Relaxed surfaces of Fe2W (I4/mmm)

Miller indices refer to the conventional cell with roughly a = 3.0 Å, c = 9.0 Å. A slab's termination, or an adsorbate's site, needn't be the most stable one. Unless it was free, the lattice is the bulk crystal's, which may come from another functional.

A (001) slab (8 Fe and 4 W atoms, net moment 18.5 μB), relaxed in r2SCAN:
12
Lattice="2.9839 0 0 0 2.9839 0 0 0 30.7556" pbc="T T F"
Fe 0 0 7.366
W 1.492 1.492 8.834
Fe 0 0 10.388
Fe 1.492 1.492 11.703
W 0 0 13.213
Fe 1.492 1.492 14.713
Fe 0 0 16.043
W 1.492 1.492 17.543
Fe 0 0 19.053
Fe 1.492 1.492 20.367
W 0 0 21.922
Fe 1.492 1.492 23.39

A (110) slab (10 Fe and 5 W atoms, net moment 21.6 μB), relaxed in r2SCAN:
15
Lattice="4.2199 0 0 -2.11 4.3371 0 0 0 23.1798" pbc="T T F"
Fe 2.11 1.496 7.372
Fe 0 2.841 7.372
W 0 0 7.486
W 2.11 0 9.479
Fe 0 1.514 9.486
Fe 2.11 2.823 9.486
W 0 0 11.59
Fe 2.11 1.501 11.59
Fe 0 2.836 11.59
W 2.11 0 13.701
Fe 0 1.514 13.694
Fe 2.11 2.823 13.694
W 0 0 15.694
Fe 2.11 1.496 15.807
Fe 0 2.841 15.807

A (103) slab (10 Fe and 5 W atoms, net moment 21.5 μB), relaxed in r2SCAN:
15
Lattice="2.9839 0 0 -1.492 6.2325 0 0 0 23.1271" pbc="T T F"
Fe 0 1.815 7.327
W 1.492 3.945 7.516
Fe 0 6.04 7.462
Fe 1.492 6.017 9.446
W 1.492 1.916 9.455
Fe 0 4.027 9.563
Fe 1.492 3.915 11.541
Fe 0 1.924 11.586
W 0 6.036 11.564
Fe 1.492 1.813 13.564
W 0 3.924 13.672
Fe 1.492 6.055 13.681
W 0 1.895 15.611
Fe 0 6.032 15.665
Fe 1.492 4.025 15.8

A (101) slab (8 Fe and 4 W atoms, net moment 18.4 μB), relaxed in r2SCAN:
12
Lattice="2.9839 0 0 -1.492 4.5865 0 0 0 25.0492" pbc="T T F"
Fe 1.492 0.882 7.485
W 1.492 3.573 8.331
Fe 0 1.672 9.213
Fe 0 4.53 10.213
W 1.492 2.641 11.114
Fe 0 0.738 12.036
Fe 0 3.582 13.013
W 1.492 1.678 13.935
Fe 1.492 4.376 14.837
Fe 0 2.647 15.837
W 1.492 0.747 16.718
Fe 1.492 3.438 17.564

A (105) slab (14 Fe and 7 W atoms, net moment 31.6 μB), relaxed in r2SCAN:
21
Lattice="2.9839 0 0 -1.492 8.629 0 0 0 24.8362" pbc="T T F"
Fe 0 1.35 7.387
W 1.492 3.345 8.016
Fe 0 5.397 8.451
Fe 1.492 7.389 8.786
W 1.492 0.844 9.404
Fe 0 2.894 10.012
Fe 1.492 4.87 10.368
W 0 6.945 10.866
Fe 0 0.352 11.476
Fe 1.492 2.298 11.902
W 0 4.36 12.418
Fe 1.492 6.421 12.934
Fe 0 8.368 13.36
W 0 1.775 13.97
Fe 1.492 3.849 14.468
Fe 0 5.826 14.824
W 1.492 7.876 15.432
Fe 1.492 1.33 16.05
Fe 0 3.323 16.385
W 1.492 5.375 16.82
Fe 0 7.369 17.449
